Relaxed structures: P-3m1 Co2AlSi2(11-20) on P63/mmc Ru(10-11)

3 cells of Co2AlSi2(11-20) on 7 of Ru(10-11), with [1-101] along [1-543]; the film is strained by +4.5% and −4.8% in the plane and +0.3% along its normal. The learned potential PET-MAD placed the film on the substrate, for up to three pairs of terminations. DFT then relaxed up to 6 Å on each side of the interface, with the rest of the substrate held and the rest of the film rigid, and the same atoms of each slab alone.

The interface (18 Al, 36 Co, 84 Ru and 36 Si atoms), relaxed in r2SCAN+rVV10:
174
Lattice="-6.7479 4.8653 0 -5.3983 -9.7305 0 0 0 35.84" pbc="T T F"
Ru -10.798 -5.038 6.793
Ru -8.099 -5.038 6.793
Ru -5.4 -5.038 6.793
Ru -9.448 -0.173 6.793
Ru -6.749 -0.173 6.793
Ru -4.05 -0.173 6.793
Ru -1.351 -0.173 6.793
Ru -6.748 -7.259 7.078
Ru -4.049 -7.259 7.078
Ru -8.098 -2.393 7.078
Ru -5.398 -2.393 7.078
Ru -2.699 -2.393 7.078
Ru -6.748 2.472 7.078
Ru -4.049 2.472 7.078
Ru -5.4 -8.813 8.749
Ru -9.449 -3.947 8.749
Ru -6.75 -3.947 8.749
Ru -4.051 -3.947 8.749
Ru -8.099 0.918 8.749
Ru -5.4 0.918 8.749
Ru -2.701 0.918 8.749
Ru -8.098 -6.187 9.054
Ru -5.399 -6.187 9.054
Ru -9.447 -1.321 9.054
Ru -6.748 -1.321 9.054
Ru -4.049 -1.321 9.054
Ru -1.35 -1.321 9.054
Ru -5.399 3.544 9.054
Ru -6.749 -7.674 10.803
Ru -10.797 -2.808 10.803
Ru -8.098 -2.808 10.803
Ru -5.399 -2.808 10.803
Ru -2.7 -2.808 10.803
Ru -6.749 2.057 10.803
Ru -4.049 2.057 10.803
Ru -9.448 -5.054 11.14
Ru -6.748 -5.054 11.14
Ru -4.049 -5.054 11.14
Ru -8.098 -0.188 11.14
Ru -5.399 -0.188 11.14
Ru -2.7 -0.188 11.14
Ru -6.748 4.677 11.14
Ru -8.1 -6.542 12.842
Ru -9.446 -1.68 12.835
Ru -6.745 -1.686 12.831
Ru -4.055 -1.679 12.839
Ru -1.343 -1.686 12.838
Ru -5.404 3.176 12.834
Ru -5.398 -6.552 12.852
Ru -10.809 -3.926 13.162
Ru -8.099 -3.93 13.181
Ru -5.408 -3.931 13.17
Ru -2.703 -3.934 13.172
Ru -6.74 0.931 13.164
Ru -4.057 0.943 13.165
Ru -1.352 0.94 13.174
Ru -2.706 -0.544 14.835
Ru -9.47 -5.384 14.85
Ru -6.75 -5.402 14.918
Ru -4.053 -5.387 14.888
Ru -5.377 -0.556 14.923
Ru -8.092 -0.516 14.885
Ru -6.746 4.348 14.908
Ru -8.115 -7.689 15.24
Ru -9.47 -2.812 15.226
Ru -6.743 -2.802 15.233
Ru -4.051 -2.802 15.237
Ru -8.093 2.043 15.23
Ru -5.405 2.044 15.237
Ru -5.398 -7.637 15.303
Ru -8.105 -4.282 16.875
Ru -2.71 -4.272 16.906
Ru -1.378 0.578 16.94
Ru -5.408 -4.367 16.986
Ru -10.822 -4.299 17.007
Ru -6.729 0.514 16.972
Ru -4.036 0.54 16.975
Ru -9.478 -6.488 17.162
Ru -6.84 -6.523 17.242
Ru -3.963 -6.549 17.235
Ru -8.066 -1.687 17.16
Ru -2.601 -1.649 17.157
Ru -6.718 3.133 17.161
Ru -5.361 -1.771 17.257
Co -7.107 -4.251 19.115
Al -8.308 0.365 19.092
Al -4.322 1.925 19.144
Al -5.415 -6.035 19.203
Si -9.126 -5.041 19.195
Co -3.168 -2.613 19.201
Co -2.683 -0.035 19.165
Co -5.777 3.967 19.213
Si -6.124 -8.812 19.26
Co -10.805 -3.221 19.269
Si -8.822 -2.422 19.308
Si -1.076 -1.723 19.347
Co -6.785 -1.515 19.293
Si -4.786 -0.641 19.266
Si -5.155 -3.324 19.356
Co -5.789 -7.463 21.131
Co -9.482 -6.423 21.136
Si -7.466 -5.651 21.143
Co -8.496 -0.982 21.143
Co -4.432 0.648 21.119
Co -8.153 1.693 21.104
Si -3.747 -6.65 21.242
Co -5.468 -4.773 21.172
Al -11.014 -4.521 21.206
Si -3.426 -4.045 21.185
Al -6.994 -2.905 21.179
Al -2.956 -1.29 21.172
Si -6.462 -0.136 21.211
Si -2.402 1.475 21.183
Si -6.127 2.484 21.188
Si -6.142 -8.88 23.123
Al -5.639 -6.136 23.12
Si -9.148 -5.036 23.116
Co -7.15 -4.231 23.124
Si -5.106 -3.395 23.123
Co -10.864 -3.155 23.125
Co -3.082 -2.627 23.113
Si -8.828 -2.412 23.145
Si -1.065 -1.763 23.126
Co -6.806 -1.532 23.122
Si -4.785 -0.78 23.127
Co -2.762 0.078 23.105
Al -8.323 0.352 23.112
Al -4.263 1.974 23.113
Co -5.789 3.856 23.119
Co -5.801 -7.478 25.063
Si -3.756 -6.655 25.086
Co -9.497 -6.417 25.061
Si -7.49 -5.624 25.087
Co -5.448 -4.795 25.061
Al -11.023 -4.516 25.07
Si -3.441 -4.002 25.087
Al -6.975 -2.894 25.07
Al -2.926 -1.273 25.07
Co -8.5 -0.992 25.063
Si -6.455 -0.168 25.086
Co -4.451 0.63 25.063
Si -2.407 1.454 25.086
Co -8.147 1.692 25.061
Si -6.141 2.485 25.087
Al -5.619 -6.137 26.998
Co -7.164 -4.22 26.994
Co -10.828 -3.187 26.987
Co -3.115 -2.599 26.994
Co -6.779 -1.565 26.987
Co -2.73 0.056 26.987
Al -8.319 0.35 26.998
Al -4.27 1.972 26.998
Co -5.814 3.888 26.994
Si -6.118 -8.879 27.085
Si -9.175 -5.016 27.074
Si -5.126 -3.394 27.074
Si -8.817 -2.392 27.085
Si -1.077 -1.773 27.074
Si -4.769 -0.77 27.085
Co -5.768 -7.467 28.913
Si -3.778 -6.563 28.928
Co -9.517 -6.427 28.908
Si -7.462 -5.707 28.924
Co -5.469 -4.805 28.908
Si -3.414 -4.086 28.924
Co -8.467 -0.98 28.913
Si -6.477 -0.076 28.928
Co -4.419 0.642 28.913
Si -2.428 1.546 28.928
Co -8.168 1.682 28.908
Si -6.113 2.402 28.924
Al -11.011 -4.509 29.081
Al -6.963 -2.887 29.081
Al -2.914 -1.265 29.081

The strained slab of P-3m1 Co2AlSi2(11-20) alone (18 Al, 36 Co and 36 Si atoms), relaxed in r2SCAN+rVV10:
90
Lattice="-6.7479 4.8653 0 -5.3983 -9.7305 0 0 0 23.04" pbc="T T F"
Al -5.606 -6.163 6.533
Al -8.305 0.324 6.533
Al -4.257 1.945 6.533
Si -6.106 -8.974 6.689
Si -9.157 -4.975 6.688
Co -7.106 -4.245 6.696
Si -5.108 -3.353 6.688
Co -10.856 -3.217 6.696
Co -3.057 -2.623 6.696
Si -8.805 -2.487 6.689
Si -1.059 -1.731 6.688
Co -6.807 -1.595 6.696
Si -4.757 -0.865 6.689
Co -2.758 0.026 6.696
Co -5.757 3.864 6.696
Si -3.761 -6.665 8.546
Si -7.454 -5.663 8.543
Si -3.405 -4.041 8.543
Si -6.461 -0.178 8.546
Si -2.412 1.444 8.546
Si -6.104 2.446 8.543
Co -5.805 -7.485 8.615
Co -9.458 -6.466 8.617
Co -5.409 -4.844 8.617
Al -11.005 -4.543 8.609
Al -6.956 -2.921 8.61
Al -2.907 -1.299 8.609
Co -8.504 -0.999 8.615
Co -4.456 0.623 8.615
Co -8.108 1.643 8.617
Si -6.131 -8.897 10.543
Al -5.608 -6.166 10.548
Si -9.134 -5.055 10.545
Co -7.129 -4.264 10.539
Si -5.086 -3.433 10.545
Co -10.835 -3.202 10.54
Co -3.08 -2.643 10.539
Si -8.83 -2.41 10.543
Si -1.037 -1.812 10.545
Co -6.786 -1.58 10.54
Si -4.781 -0.788 10.543
Co -2.738 0.041 10.54
Al -8.307 0.321 10.548
Al -4.259 1.943 10.548
Co -5.78 3.844 10.539
Co -5.785 -7.507 12.483
Si -3.741 -6.684 12.507
Co -9.481 -6.445 12.482
Si -7.475 -5.653 12.507
Co -5.433 -4.824 12.482
Al -11.008 -4.545 12.491
Si -3.426 -4.031 12.507
Al -6.959 -2.923 12.491
Al -2.91 -1.301 12.491
Co -8.484 -1.02 12.483
Si -6.44 -0.197 12.507
Co -4.436 0.602 12.483
Si -2.391 1.425 12.507
Co -8.132 1.663 12.482
Si -6.125 2.456 12.507
Al -5.604 -6.165 14.419
Co -7.148 -4.249 14.414
Co -10.812 -3.216 14.408
Co -3.1 -2.627 14.414
Co -6.763 -1.594 14.408
Co -2.715 0.028 14.408
Al -8.303 0.322 14.419
Al -4.254 1.943 14.419
Co -5.799 3.86 14.414
Si -6.103 -8.908 14.506
Si -9.159 -5.045 14.495
Si -5.11 -3.423 14.495
Si -8.802 -2.421 14.506
Si -1.062 -1.801 14.495
Si -4.753 -0.799 14.506
Co -5.753 -7.495 16.334
Si -3.762 -6.591 16.348
Co -9.502 -6.455 16.329
Si -7.447 -5.736 16.345
Co -5.453 -4.833 16.329
Si -3.398 -4.114 16.345
Co -8.452 -1.008 16.334
Si -6.461 -0.104 16.348
Co -4.403 0.613 16.334
Si -2.413 1.517 16.348
Co -8.152 1.654 16.329
Si -6.098 2.373 16.345
Al -10.996 -4.537 16.502
Al -6.947 -2.916 16.502
Al -2.898 -1.294 16.502
